Relaxed structures from a DFT study of Al on Zn's site at the prismatic stacking fault on (11-20) in ZnO (P63mc)

They can include metastable forms and reference structures, such as a clean host or a free molecule. Learned potentials proposed many of the starting structures, and made any amorphous part.

A guest at one site (AlO120Zn119, charge +1), relaxed in r2SCAN:
240
Lattice="10.4233 0 0 0 11.2085 0 -2.6058 0 24.4823" pbc="T T T"
Zn 0.02 0.936 0.696
O 3.251 0.936 0.701
Zn 5.231 0.937 0.691
O 8.464 0.935 0.696
O 0.647 4.67 0.696
Zn 2.626 4.669 0.693
O 5.858 4.671 0.691
Zn 7.837 4.67 0.692
Zn 0.02 6.539 0.693
O 3.252 6.538 0.695
Zn 5.231 6.539 0.69
O 8.464 6.539 0.694
O 0.646 10.276 0.697
Zn 2.625 10.275 0.694
O 5.858 10.276 0.693
Zn 7.837 10.275 0.693
O 0.645 1.867 2.321
Zn 2.624 1.867 2.32
O 5.855 1.868 2.315
Zn 7.835 1.869 2.312
Zn 0.018 3.736 2.31
O 3.25 3.736 2.317
Zn 5.229 3.737 2.306
O 8.462 3.737 2.314
O 0.644 7.474 2.315
Zn 2.623 7.473 2.309
O 5.855 7.474 2.311
Zn 7.834 7.474 2.308
Zn 0.017 9.342 2.312
O 3.249 9.343 2.319
Zn 5.229 9.342 2.307
O 8.461 9.343 2.316
Zn 0.013 0.936 3.933
Zn 5.223 0.936 3.927
O 8.457 0.938 3.94
O 0.641 4.669 3.936
Zn 2.619 4.67 3.928
O 5.852 4.67 3.931
Zn 7.831 4.673 3.924
Zn 0.013 6.538 3.926
O 3.246 6.54 3.935
Zn 5.225 6.539 3.922
O 8.457 6.541 3.933
O 0.639 10.275 3.939
Zn 2.617 10.278 3.928
O 5.85 10.277 3.933
Zn 7.829 10.278 3.925
O 3.243 0.939 3.954
Zn 7.822 1.874 5.547
Zn 0.008 3.733 5.544
Zn 5.218 3.736 5.538
Zn 2.611 7.478 5.54
O 5.845 7.474 5.55
Zn 7.824 7.478 5.54
Zn 0.005 9.339 5.545
Zn 5.217 9.34 5.539
O 0.636 1.863 5.567
Zn 2.615 1.87 5.569
O 5.842 1.866 5.561
O 3.24 3.738 5.559
O 8.453 3.74 5.552
O 0.634 7.472 5.555
O 8.45 9.347 5.557
O 3.237 9.35 5.564
Zn -0.008 0.93 7.167
O 3.227 0.949 7.227
Zn 5.206 0.928 7.158
O 8.439 0.948 7.183
O 0.629 4.661 7.176
Zn 2.604 4.684 7.156
O 5.843 4.667 7.165
Zn 7.82 4.684 7.153
Zn -0.001 6.527 7.154
Zn 5.212 6.531 7.15
O 3.235 6.552 7.172
O 8.447 6.551 7.17
O 0.62 10.27 7.182
Zn 2.593 10.292 7.154
O 5.835 10.273 7.17
Zn 7.812 10.29 7.152
O 0.634 1.851 8.808
Zn 2.6 1.899 8.827
O 5.823 1.859 8.8
Zn 7.81 1.883 8.796
Zn -0.002 3.726 8.791
O 3.242 3.748 8.787
Zn 5.218 3.743 8.781
O 8.446 3.742 8.781
O 0.63 7.472 8.782
Zn 2.605 7.481 8.782
O 5.841 7.469 8.78
Zn 7.818 7.48 8.786
Zn -0.023 9.325 8.782
Zn 5.22 9.329 8.775
O 3.237 9.368 8.8
O 8.428 9.362 8.796
Zn 0.004 0.943 10.381
Zn 5.213 1.003 10.393
O 8.473 0.998 10.403
O 0.652 4.611 10.388
O 5.863 4.615 10.385
Zn 7.833 4.644 10.372
Zn 2.62 4.657 10.368
Zn 0.013 6.569 10.371
O 3.255 6.62 10.392
Zn 5.227 6.573 10.373
O 8.468 6.603 10.388
O 0.648 10.205 10.401
Zn 2.605 10.211 10.368
O 5.802 10.237 10.399
Zn 7.79 10.249 10.378
O 3.19 1.1 10.562
Al 2.598 0.894 12.243
O 3.26 4.608 12.239
O 8.461 4.608 12.248
O 0.643 6.604 12.249
O 5.86 6.602 12.246
Zn -0.019 10.171 12.24
O 8.45 10.217 12.248
O 0.817 0.982 12.251
O 5.845 0.998 12.253
Zn 7.814 0.972 12.258
Zn 0.004 4.646 12.252
Zn 5.233 4.644 12.251
Zn 2.61 6.562 12.256
Zn 7.83 6.572 12.254
Zn 5.229 10.256 12.272
O 3.174 10.382 12.308
O 3.18 1.774 13.675
Zn 0.004 1.867 13.833
Zn 5.202 1.886 13.845
O 8.464 1.851 13.84
O 0.629 3.728 13.838
Zn 2.596 3.723 13.815
Zn 7.812 3.723 13.841
O 3.23 7.478 13.84
Zn 5.211 7.47 13.846
O 5.811 9.353 13.848
O 5.827 3.735 13.851
Zn -0.014 7.469 13.852
O 8.435 7.466 13.856
O 0.616 9.349 13.85
Zn 2.584 9.316 13.884
Zn 7.797 9.325 13.851
O 0.626 0.936 15.446
O 5.815 0.949 15.449
O 3.226 4.633 15.434
Zn 2.592 0.917 15.463
Zn 7.801 0.927 15.471
Zn -0.011 4.671 15.468
Zn 5.206 4.679 15.48
O 8.437 4.655 15.458
O 0.627 6.534 15.46
Zn 2.602 6.511 15.466
O 5.829 6.543 15.465
Zn 7.807 6.521 15.48
Zn -0.026 10.282 15.482
O 3.228 10.274 15.465
Zn 5.206 10.284 15.491
O 8.423 10.269 15.461
O 3.233 1.865 17.039
Zn -0.005 1.868 17.083
Zn 5.215 1.875 17.095
O 8.441 1.86 17.071
O 0.625 3.734 17.073
Zn 2.6 3.736 17.085
O 5.839 3.74 17.08
Zn 7.819 3.732 17.092
Zn 0.001 7.468 17.089
O 3.231 7.461 17.066
Zn 5.211 7.472 17.095
O 8.446 7.465 17.078
O 0.625 9.34 17.073
Zn 2.603 9.329 17.095
O 5.839 9.341 17.082
Zn 7.818 9.331 17.097
O 0.636 0.934 18.687
Zn 2.614 0.935 18.69
O 5.844 0.934 18.694
Zn 7.825 0.931 18.708
O -1.972 4.667 18.698
Zn 0.007 4.669 18.706
O 3.24 4.665 18.688
Zn 5.22 4.672 18.712
O 0.635 6.537 18.697
Zn 2.613 6.535 18.705
O 5.846 6.539 18.7
Zn 7.825 6.535 18.711
O -1.971 10.272 18.698
Zn 0.008 10.273 18.708
O 3.239 10.274 18.692
Zn 5.218 10.274 18.714
O -1.965 1.865 20.315
Zn 0.015 1.865 20.321
O 3.245 1.866 20.301
Zn 5.225 1.867 20.325
O 0.64 3.734 20.314
Zn 2.618 3.736 20.321
O 5.852 3.735 20.318
Zn 7.831 3.734 20.327
O -1.965 7.471 20.318
Zn 0.013 7.471 20.325
O 3.246 7.472 20.312
Zn 5.225 7.472 20.328
O 0.641 9.34 20.316
Zn 2.619 9.342 20.324
O 5.852 9.341 20.319
Zn 7.832 9.34 20.328
O 0.645 0.935 21.935
Zn 2.624 0.936 21.934
O 5.856 0.935 21.936
Zn 7.836 0.935 21.943
O -1.961 4.669 21.937
Zn 0.018 4.668 21.941
O 3.25 4.669 21.932
Zn 5.229 4.669 21.943
O 0.645 6.537 21.937
Zn 2.623 6.539 21.939
O 5.856 6.538 21.938
Zn 7.835 6.538 21.943
O -1.961 10.275 21.938
Zn 0.018 10.274 21.942
O 3.25 10.276 21.934
Zn 5.229 10.275 21.944
O -1.959 1.867 23.558
Zn 0.021 1.866 23.56
O 3.252 1.868 23.552
Zn 5.231 1.867 23.559
O 0.646 3.735 23.557
Zn 2.625 3.737 23.555
O 5.858 3.736 23.557
Zn 7.838 3.736 23.56
O -1.959 7.473 23.558
Zn 0.02 7.472 23.558
O 3.252 7.473 23.553
Zn 5.231 7.472 23.559
O 0.646 9.341 23.558
Zn 2.625 9.342 23.557
O 5.858 9.341 23.558
Zn 7.838 9.341 23.561

A guest at one site (AlO120Zn119, charge +1), relaxed in r2SCAN:
240
Lattice="10.4233 0 0 0 11.2085 0 -2.6058 0 24.4823" pbc="T T T"
Zn 0.02 0.933 0.695
O 3.252 0.933 0.691
Zn 5.231 0.935 0.69
O 8.464 0.933 0.691
O 0.647 4.669 0.693
Zn 2.626 4.668 0.694
O 5.857 4.669 0.687
Zn 7.837 4.669 0.694
Zn 0.02 6.538 0.697
O 3.252 6.537 0.694
Zn 5.231 6.538 0.692
O 8.464 6.537 0.693
O 0.647 10.273 0.695
Zn 2.626 10.272 0.697
O 5.858 10.274 0.691
Zn 7.837 10.273 0.696
O 0.647 1.866 2.313
Zn 2.626 1.865 2.311
O 5.858 1.867 2.309
Zn 7.837 1.866 2.31
Zn 0.02 3.735 2.312
O 3.252 3.735 2.314
Zn 5.232 3.736 2.307
O 8.464 3.735 2.312
O 0.647 7.469 2.316
Zn 2.626 7.469 2.315
O 5.858 7.47 2.312
Zn 7.838 7.47 2.313
Zn 0.021 9.338 2.313
O 3.252 9.338 2.315
Zn 5.231 9.339 2.31
O 8.465 9.339 2.313
Zn 0.018 0.93 3.927
O 3.251 0.932 3.933
Zn 5.23 0.931 3.923
O 8.463 0.933 3.931
O 0.645 4.666 3.936
Zn 2.624 4.666 3.932
O 5.856 4.666 3.932
Zn 7.836 4.668 3.928
Zn 0.019 6.534 3.931
O 3.25 6.536 3.939
Zn 5.229 6.535 3.926
O 8.463 6.537 3.934
O 0.646 10.27 3.936
Zn 2.625 10.27 3.933
O 5.857 10.27 3.933
Zn 7.836 10.273 3.929
Zn 2.62 1.865 5.546
Zn 7.832 1.868 5.543
Zn 0.015 3.73 5.548
Zn 5.226 3.73 5.544
Zn 7.833 7.472 5.545
Zn 0.015 9.334 5.548
Zn 5.227 9.334 5.544
O 0.642 1.862 5.553
O 5.853 1.862 5.55
O 3.246 3.735 5.562
O 8.459 3.737 5.555
O 0.642 7.465 5.559
Zn 2.621 7.469 5.554
O 5.853 7.465 5.554
O 3.248 9.338 5.56
O 8.459 9.34 5.554
Zn 0.008 0.915 7.154
O 3.242 0.931 7.174
Zn 5.219 0.917 7.151
O 8.455 0.936 7.169
O 0.636 4.66 7.179
Zn 2.612 4.676 7.166
O 5.847 4.661 7.174
Zn 7.825 4.68 7.158
Zn 0.009 6.527 7.163
O 3.241 6.543 7.189
Zn 5.217 6.526 7.155
O 8.455 6.545 7.175
O 0.639 10.258 7.179
Zn 2.615 10.271 7.169
O 5.849 10.26 7.174
Zn 7.826 10.279 7.16
O 0.638 1.858 8.779
Zn 2.613 1.876 8.78
O 5.852 1.856 8.775
Zn 7.828 1.875 8.78
Zn 0.004 3.721 8.789
O 3.244 3.745 8.805
Zn 5.22 3.719 8.782
O 8.452 3.746 8.789
O 0.644 7.455 8.801
Zn 2.62 7.466 8.812
O 5.846 7.46 8.788
Zn 7.826 7.481 8.788
Zn 0.015 9.327 8.799
O 3.244 9.336 8.809
Zn 5.223 9.332 8.792
O 8.46 9.345 8.791
Zn 0.011 0.971 10.369
O 3.265 1.016 10.396
Zn 5.235 0.971 10.367
O 8.466 1.003 10.393
O 0.654 4.591 10.408
Zn 2.61 4.623 10.393
O 5.849 4.588 10.408
Zn 7.828 4.622 10.384
O 3.265 6.545 10.424
Zn 0.001 6.555 10.375
Zn 5.247 6.562 10.371
O 8.456 6.582 10.395
O 0.66 10.225 10.398
O 5.865 10.22 10.396
Zn 7.838 10.248 10.376
Zn 2.63 10.266 10.381
Zn 2.612 0.992 12.248
Zn 2.593 6.617 12.247
O 0.652 1.023 12.251
O 5.846 1.01 12.257
Zn 7.824 0.978 12.254
Zn 0.007 4.639 12.263
Zn 5.214 4.639 12.254
O 8.481 4.599 12.266
O 0.635 6.589 12.26
O 5.847 6.579 12.258
Zn 7.825 6.57 12.256
Zn 5.229 10.249 12.255
O 8.464 10.231 12.257
Zn 0.01 10.254 12.254
O 3.253 10.269 12.276
O 3.19 4.546 12.373
Zn -0.015 1.875 13.842
Zn 5.204 1.88 13.843
O 0.801 3.75 13.849
Al 2.596 3.737 13.83
Zn 7.785 3.729 13.843
Zn -0.025 7.498 13.842
O 3.229 7.47 13.847
Zn 5.211 7.491 13.841
Zn 2.593 9.343 13.842
Zn 7.811 9.339 13.842
O 8.449 1.876 13.858
O 3.164 2.038 13.852
O 5.811 3.748 13.855
O 8.426 7.464 13.857
O 0.62 9.357 13.855
O 5.833 9.353 13.855
O 3.158 4.584 15.309
Zn 2.581 0.933 15.483
Zn 7.794 0.928 15.473
O 0.616 0.959 15.46
O 5.808 0.953 15.455
Zn -0.019 4.688 15.478
Zn 5.193 4.683 15.472
O 8.444 4.658 15.452
O 0.616 6.54 15.453
Zn 2.581 6.537 15.454
O 5.806 6.535 15.465
Zn 7.792 6.526 15.475
Zn -0.021 10.293 15.475
O 3.22 10.297 15.454
Zn 5.2 10.285 15.476
O 8.428 10.277 15.467
Zn -0.024 1.872 17.096
O 3.228 1.876 17.068
Zn 5.209 1.871 17.098
O 8.424 1.87 17.077
O 0.619 3.741 17.064
Zn 2.587 3.726 17.083
O 5.812 3.75 17.067
Zn 7.8 3.737 17.087
Zn -0.014 7.48 17.085
O 3.222 7.453 17.052
Zn 5.205 7.481 17.096
O 8.432 7.467 17.073
O 0.623 9.345 17.071
Zn 2.6 9.336 17.077
O 5.828 9.346 17.078
Zn 7.809 9.339 17.091
O 0.627 0.937 18.691
Zn 2.605 0.93 18.704
O 5.837 0.936 18.697
Zn 7.817 0.931 18.713
O -1.986 4.669 18.69
Zn -0.008 4.675 18.704
O 3.229 4.675 18.658
Zn 5.212 4.679 18.713
O 0.622 6.542 18.689
Zn 2.597 6.546 18.704
O 5.836 6.544 18.698
Zn 7.816 6.541 18.711
O -1.978 10.273 18.697
Zn 0.001 10.274 18.706
O 3.231 10.27 18.685
Zn 5.211 10.276 18.712
O -1.971 1.87 20.315
Zn 0.007 1.87 20.325
O 3.238 1.872 20.304
Zn 5.217 1.869 20.329
O 0.635 3.74 20.304
Zn 2.613 3.741 20.308
O 5.842 3.738 20.311
Zn 7.823 3.737 20.325
O -1.973 7.472 20.316
Zn 0.005 7.474 20.325
O 3.238 7.472 20.307
Zn 5.218 7.476 20.331
O 0.634 9.342 20.313
Zn 2.612 9.343 20.323
O 5.845 9.343 20.317
Zn 7.825 9.341 20.329
O 0.64 0.936 21.932
Zn 2.619 0.938 21.938
O 5.852 0.936 21.934
Zn 7.831 0.935 21.944
O -1.966 4.67 21.932
Zn 0.013 4.669 21.939
O 3.244 4.67 21.919
Zn 5.224 4.671 21.943
O 0.639 6.539 21.932
Zn 2.618 6.54 21.939
O 5.851 6.538 21.936
Zn 7.83 6.539 21.945
O -1.966 10.275 21.937
Zn 0.013 10.275 21.943
O 3.245 10.277 21.93
Zn 5.225 10.276 21.946
O 3.25 1.87 23.55
O -1.961 1.869 23.555
Zn 0.018 1.868 23.56
Zn 5.229 1.868 23.561
O 0.644 3.737 23.551
Zn 2.623 3.739 23.551
O 5.856 3.737 23.553
Zn 7.835 3.737 23.56
O -1.962 7.472 23.556
Zn 0.017 7.471 23.561
O 3.249 7.472 23.551
Zn 5.229 7.472 23.562
O 0.644 9.34 23.554
Zn 2.623 9.342 23.557
O 5.856 9.34 23.555
Zn 7.835 9.34 23.562

A guest at one site (AlO120Zn119, charge +1), relaxed in r2SCAN:
240
Lattice="10.4233 0 0 0 11.2085 0 -2.6058 0 24.4823" pbc="T T T"
Zn 0.015 0.935 0.695
O 3.247 0.935 0.687
Zn 5.226 0.937 0.688
O 8.458 0.935 0.689
O 0.641 4.671 0.69
Zn 2.62 4.67 0.695
O 5.852 4.671 0.686
Zn 7.832 4.671 0.697
Zn 0.015 6.539 0.697
O 3.247 6.539 0.69
Zn 5.226 6.541 0.693
O 8.459 6.539 0.691
O 0.641 10.275 0.691
Zn 2.62 10.274 0.695
O 5.853 10.276 0.685
Zn 7.832 10.275 0.697
O 0.643 1.868 2.31
Zn 2.622 1.868 2.312
O 5.854 1.868 2.304
Zn 7.833 1.868 2.312
Zn 0.016 3.737 2.313
O 3.249 3.737 2.309
Zn 5.227 3.738 2.309
O 8.46 3.737 2.31
O 0.643 7.473 2.312
Zn 2.622 7.472 2.313
O 5.854 7.473 2.308
Zn 7.833 7.473 2.313
Zn 0.016 9.341 2.313
O 3.249 9.342 2.31
Zn 5.228 9.343 2.309
O 8.46 9.341 2.31
Zn 0.017 0.935 3.93
O 3.248 0.936 3.932
Zn 5.228 0.935 3.925
O 8.46 0.936 3.93
O 0.643 4.669 3.931
Zn 2.622 4.671 3.929
O 5.855 4.67 3.927
Zn 7.834 4.671 3.928
Zn 0.017 6.538 3.93
O 3.249 6.54 3.932
Zn 5.228 6.539 3.927
O 8.461 6.54 3.931
O 0.643 10.274 3.932
Zn 2.622 10.276 3.93
O 5.854 10.275 3.928
Zn 7.834 10.276 3.929
Zn 2.621 1.87 5.549
O 5.853 1.866 5.549
Zn 7.832 1.872 5.546
Zn 0.015 3.734 5.547
Zn 5.227 3.735 5.543
Zn 2.621 7.475 5.549
O 5.854 7.471 5.549
Zn 7.833 7.476 5.546
Zn 0.015 9.338 5.547
Zn 5.227 9.339 5.543
O 0.642 1.865 5.554
O 3.248 3.739 5.552
O 8.46 3.74 5.551
O 0.642 7.47 5.553
O 3.248 9.344 5.554
O 8.46 9.344 5.551
Zn 0.011 0.924 7.16
O 3.245 0.941 7.178
Zn 5.222 0.925 7.155
O 8.457 0.942 7.172
O 0.641 4.664 7.172
Zn 2.617 4.683 7.158
O 5.852 4.665 7.167
Zn 7.829 4.683 7.156
Zn 0.012 6.53 7.162
O 3.246 6.55 7.177
Zn 5.223 6.531 7.157
O 8.459 6.549 7.172
O 0.64 10.266 7.173
Zn 2.617 10.283 7.161
O 5.851 10.268 7.169
Zn 7.828 10.285 7.157
O 0.645 1.858 8.789
Zn 2.621 1.881 8.794
O 5.856 1.86 8.782
Zn 7.833 1.88 8.788
Zn 0.016 3.727 8.788
O 3.252 3.746 8.784
Zn 5.228 3.729 8.783
O 8.464 3.746 8.781
O 0.649 7.464 8.79
Zn 2.625 7.48 8.8
O 5.858 7.466 8.785
Zn 7.836 7.482 8.792
Zn 0.018 9.331 8.791
Zn 5.229 9.333 8.787
O 3.251 9.352 8.794
O 8.464 9.352 8.786
Zn 0.023 0.97 10.379
O 3.264 1.016 10.419
Zn 5.236 0.975 10.371
O 8.477 1.003 10.401
O 0.662 4.604 10.398
Zn 2.63 4.632 10.376
O 5.877 4.608 10.389
Zn 7.848 4.638 10.373
Zn 0.031 6.566 10.379
O 3.27 6.587 10.405
Zn 5.242 6.567 10.371
O 8.483 6.597 10.395
O 0.663 10.22 10.397
O 5.871 10.226 10.391
Zn 7.844 10.25 10.37
Zn 2.633 10.255 10.376
Zn 5.238 4.631 12.245
Zn 0.003 10.233 12.246
Zn 5.239 10.236 12.246
O 0.659 0.99 12.27
Zn 2.617 0.958 12.267
O 5.847 1.001 12.263
Zn 7.825 0.973 12.256
Zn 0.015 4.634 12.256
O 3.263 4.576 12.264
O 8.47 4.605 12.259
O 0.663 6.591 12.263
Zn 2.631 6.562 12.263
O 5.864 6.592 12.256
Zn 7.837 6.571 12.253
O 3.266 10.231 12.268
O 8.46 10.221 12.259
Zn -0.011 1.884 13.834
Zn 5.205 1.878 13.844
Zn 2.594 3.732 13.85
Zn 7.807 3.724 13.84
Zn -0.007 7.481 13.839
Zn 5.214 7.475 13.84
Zn 2.592 9.33 13.826
Zn 7.807 9.331 13.843
O 8.454 1.851 13.872
O 0.628 3.736 13.869
O 5.822 3.731 13.861
O 3.232 7.482 13.871
O 8.441 7.469 13.86
O 0.628 9.358 13.862
O 5.821 9.355 13.87
O 3.168 1.775 14.007
O 0.789 0.938 15.469
Al 2.582 0.925 15.472
O 5.807 0.941 15.469
Zn 7.781 0.922 15.473
Zn -0.029 4.689 15.474
O 3.225 4.654 15.468
Zn 5.205 4.686 15.474
O 8.421 4.657 15.47
O 0.613 6.547 15.47
Zn 2.585 6.522 15.472
O 5.828 6.545 15.47
Zn 7.805 6.529 15.473
Zn -0.019 10.278 15.471
Zn 5.193 10.286 15.471
O 8.445 10.281 15.469
O 3.156 10.438 15.469
O 3.158 1.78 16.935
Zn -0.016 1.874 17.093
Zn 5.197 1.87 17.088
O 8.445 1.856 17.069
O 0.617 3.728 17.073
Zn 2.584 3.735 17.078
O 5.81 3.724 17.083
Zn 7.798 3.727 17.09
Zn -0.016 7.48 17.089
O 3.221 7.492 17.064
Zn 5.204 7.473 17.089
O 8.43 7.476 17.081
Zn 2.585 9.339 17.097
Zn 7.798 9.338 17.086
O 0.617 9.356 17.077
O 5.81 9.353 17.069
O 0.62 0.933 18.685
Zn 2.587 0.918 18.708
O 5.814 0.942 18.687
Zn 7.802 0.934 18.706
O -1.99 4.665 18.692
Zn -0.012 4.674 18.704
O 3.225 4.65 18.676
Zn 5.208 4.674 18.714
O 0.626 6.538 18.69
Zn 2.603 6.533 18.694
O 5.829 6.539 18.696
Zn 7.811 6.536 18.708
Zn -0.022 10.272 18.714
O 3.23 10.277 18.686
Zn 5.211 10.272 18.716
O 8.426 10.275 18.695
O -1.985 1.866 20.308
Zn -0.008 1.87 20.323
O 3.23 1.87 20.279
Zn 5.213 1.874 20.331
O 0.623 3.736 20.308
Zn 2.598 3.742 20.324
O 5.837 3.738 20.317
Zn 7.817 3.738 20.329
O -1.977 7.47 20.314
Zn 0.001 7.469 20.324
O 3.232 7.466 20.302
Zn 5.212 7.471 20.329
O 0.627 9.34 20.31
Zn 2.605 9.333 20.323
O 5.838 9.34 20.315
Zn 7.818 9.336 20.331
O 0.634 0.936 21.924
Zn 2.612 0.937 21.929
O 5.842 0.934 21.93
Zn 7.822 0.933 21.943
O -1.973 4.67 21.934
Zn 0.005 4.671 21.943
O 3.238 4.669 21.926
Zn 5.218 4.672 21.948
O 0.634 6.538 21.932
Zn 2.612 6.539 21.94
O 5.845 6.539 21.935
Zn 7.824 6.539 21.946
O -1.972 10.275 21.933
Zn 0.006 10.274 21.943
O 3.237 10.277 21.923
Zn 5.217 10.274 21.946
O -1.968 1.867 23.55
O 3.242 1.868 23.538
O 3.243 7.474 23.547
Zn 0.011 1.867 23.557
Zn 5.222 1.868 23.561
O 0.637 3.736 23.55
Zn 2.616 3.738 23.558
O 5.849 3.736 23.554
Zn 7.828 3.736 23.563
O -1.968 7.473 23.553
Zn 0.011 7.473 23.561
Zn 5.223 7.473 23.563
O 0.638 9.342 23.551
Zn 2.617 9.344 23.556
O 5.85 9.342 23.553
Zn 7.829 9.341 23.562

A guest at one site (AlO120Zn119, charge +1), relaxed in r2SCAN:
240
Lattice="10.4233 0 0 0 11.2085 0 -2.6058 0 24.4823" pbc="T T T"
Zn -0.001 0.927 0.693
O 3.232 0.932 0.7
Zn 5.212 0.929 0.686
O 8.445 0.933 0.706
O 0.624 4.672 0.737
Zn 2.606 4.675 0.684
O 5.832 4.667 0.708
Zn 7.809 4.671 0.693
Zn -0.008 6.543 0.691
O 3.231 6.539 0.699
Zn 5.211 6.539 0.688
O 8.44 6.537 0.708
O 0.626 10.267 0.713
Zn 2.606 10.271 0.686
O 5.84 10.271 0.702
Zn 7.819 10.27 0.692
O 0.623 1.871 2.329
Zn 2.604 1.864 2.299
O 5.819 1.869 2.321
Zn 7.794 1.864 2.302
Zn -0.019 3.721 2.309
O 3.207 3.742 2.329
Zn 5.194 3.736 2.31
O 8.437 3.734 2.332
O 0.619 7.452 2.34
Zn 2.602 7.474 2.302
O 5.827 7.467 2.324
Zn 7.805 7.475 2.312
Zn -0.003 9.335 2.321
O 3.223 9.34 2.32
Zn 5.204 9.339 2.308
O 8.443 9.339 2.326
Zn -0.022 0.934 3.918
O 3.203 0.943 3.944
Zn 5.191 0.933 3.93
O 8.434 0.947 3.938
Zn 2.59 4.67 3.928
O 5.838 4.66 3.946
Zn 7.799 4.676 3.922
Zn -0.023 6.539 3.939
O 3.203 6.524 3.932
Zn 5.19 6.531 3.927
O 8.433 6.529 3.942
O 0.615 10.295 3.949
Zn 2.598 10.272 3.927
O 5.823 10.28 3.934
Zn 7.801 10.279 3.927
O 0.55 4.583 4.082
Zn 2.588 1.874 5.546
O 5.837 1.88 5.548
Zn 7.798 1.865 5.547
O 0.549 2.036 5.548
Al -0.025 3.733 5.549
O 3.199 3.74 5.548
Zn 5.175 3.732 5.547
O 8.604 3.739 5.549
O 0.617 7.461 5.549
Zn 2.599 7.48 5.547
O 5.813 7.463 5.549
Zn 7.788 7.484 5.547
Zn -0.02 9.331 5.547
O 3.22 9.342 5.548
Zn 5.2 9.337 5.547
O 8.428 9.344 5.549
O 0.552 4.58 7.015
O 3.205 0.951 7.15
O 5.84 4.654 7.149
O 0.617 10.292 7.144
Zn -0.022 0.929 7.173
Zn 5.19 0.926 7.16
O 8.436 0.955 7.157
Zn 2.587 4.68 7.162
Zn 7.799 4.685 7.169
Zn -0.023 6.532 7.154
O 3.205 6.531 7.162
Zn 5.19 6.523 7.164
O 8.435 6.536 7.153
Zn 2.598 10.283 7.162
O 5.825 10.275 7.16
Zn 7.8 10.29 7.163
O 0.631 7.45 8.749
O 0.635 1.865 8.763
Zn 2.614 1.874 8.803
O 5.832 1.862 8.769
Zn 7.805 1.873 8.803
Zn -0.01 3.715 8.8
Zn 5.205 3.729 8.793
O 8.449 3.743 8.76
O 3.22 3.752 8.76
Zn 2.612 7.485 8.8
O 5.839 7.461 8.765
Zn 7.814 7.485 8.791
Zn 0.007 9.332 8.781
Zn 5.215 9.333 8.794
O 8.455 9.349 8.763
O 3.236 9.35 8.768
O 0.663 4.63 10.342
Zn 0.028 0.96 10.377
O 3.27 0.991 10.38
Zn 5.241 0.964 10.385
O 8.483 0.99 10.375
Zn 2.636 4.645 10.381
O 5.868 4.613 10.372
Zn 7.836 4.639 10.376
Zn 0.019 6.59 10.38
O 3.269 6.602 10.381
Zn 5.241 6.58 10.384
O 8.475 6.598 10.372
O 0.663 10.209 10.369
Zn 2.635 10.236 10.385
O 5.877 10.212 10.378
Zn 7.848 10.233 10.38
O 0.671 0.99 12.236
O 5.883 0.991 12.243
Zn 0.035 4.64 12.243
O 3.271 4.609 12.239
O 8.489 4.605 12.232
O 0.668 6.596 12.234
O 5.881 6.595 12.243
O 3.277 10.212 12.243
O 8.489 10.21 12.24
Zn 2.642 0.962 12.262
Zn 7.853 0.961 12.259
Zn 5.243 4.637 12.258
Zn 2.641 6.573 12.262
Zn 7.851 6.567 12.258
Zn 0.036 10.238 12.255
Zn 5.248 10.239 12.26
Zn 0.023 1.876 13.839
Zn 5.235 1.876 13.845
O 0.649 3.746 13.837
Zn 2.626 3.725 13.844
O 5.864 3.745 13.849
Zn 7.841 3.725 13.839
Zn 0.022 7.478 13.842
Zn 5.235 7.479 13.847
O 0.652 9.346 13.849
Zn 2.629 9.33 13.847
Zn 7.841 9.328 13.844
O 3.258 1.858 13.852
O 8.47 1.857 13.85
O 3.257 7.462 13.854
O 8.469 7.459 13.85
O 5.864 9.347 13.853
O 0.644 0.941 15.461
Zn 2.621 0.923 15.476
O 5.857 0.941 15.467
Zn 7.834 0.923 15.475
Zn 0.015 4.676 15.467
O 3.25 4.66 15.464
Zn 5.227 4.677 15.475
O 8.462 4.659 15.463
O 0.644 6.542 15.462
Zn 2.621 6.525 15.477
O 5.856 6.543 15.467
Zn 7.833 6.525 15.475
Zn 0.016 10.283 15.472
O 3.251 10.266 15.467
Zn 5.228 10.283 15.476
O 8.462 10.265 15.465
Zn 0.018 1.869 17.084
O 3.251 1.864 17.086
Zn 5.23 1.869 17.088
O 8.462 1.864 17.086
O 0.644 3.738 17.08
Zn 2.624 3.732 17.087
O 5.857 3.738 17.086
Zn 7.836 3.733 17.088
Zn 0.018 7.473 17.084
O 3.251 7.468 17.085
Zn 5.23 7.473 17.088
O 8.462 7.467 17.085
O 0.645 9.342 17.083
Zn 2.624 9.336 17.088
O 5.857 9.342 17.086
Zn 7.836 9.337 17.088
O 0.644 0.934 18.704
Zn 2.623 0.932 18.704
O 5.856 0.934 18.707
Zn 7.835 0.933 18.706
O -1.962 4.667 18.709
Zn 0.017 4.669 18.701
O 3.25 4.667 18.706
Zn 5.23 4.669 18.706
O 0.644 6.538 18.703
Zn 2.623 6.536 18.704
O 5.856 6.538 18.708
Zn 7.835 6.537 18.705
O -1.962 10.272 18.707
Zn 0.017 10.274 18.702
O 3.25 10.272 18.706
Zn 5.229 10.274 18.706
O -1.964 1.868 20.329
Zn 0.015 1.867 20.318
O 3.248 1.867 20.326
Zn 5.227 1.867 20.322
O 0.642 3.736 20.325
Zn 2.621 3.736 20.321
O 5.854 3.736 20.33
Zn 7.833 3.737 20.327
O -1.964 7.471 20.329
Zn 0.015 7.471 20.318
O 3.248 7.471 20.326
Zn 5.227 7.471 20.322
O 0.642 9.339 20.324
Zn 2.621 9.339 20.32
O 5.854 9.339 20.328
Zn 7.833 9.341 20.323
O 0.638 0.934 21.944
Zn 2.618 0.933 21.936
O 5.851 0.934 21.948
Zn 7.829 0.936 21.941
Zn 0.011 4.669 21.935
O 3.244 4.668 21.949
Zn 5.224 4.668 21.942
O 0.638 6.536 21.944
Zn 2.617 6.537 21.936
O 5.85 6.537 21.949
Zn 7.828 6.538 21.939
Zn 0.012 10.274 21.935
O 3.245 10.274 21.946
Zn 5.224 10.273 21.939
O -1.969 4.668 21.959
O -1.967 10.275 21.95
Zn 0.006 7.473 23.549
O -1.974 1.869 23.575
Zn 0.005 1.866 23.551
O 3.24 1.868 23.566
Zn 5.218 1.867 23.555
O 0.63 3.735 23.568
Zn 2.61 3.734 23.555
O 5.846 3.737 23.575
Zn 7.824 3.738 23.569
O -1.973 7.47 23.572
O 3.238 7.47 23.565
Zn 5.216 7.472 23.555
O 0.633 9.34 23.563
Zn 2.613 9.339 23.553
O 5.846 9.339 23.568
Zn 7.824 9.34 23.557
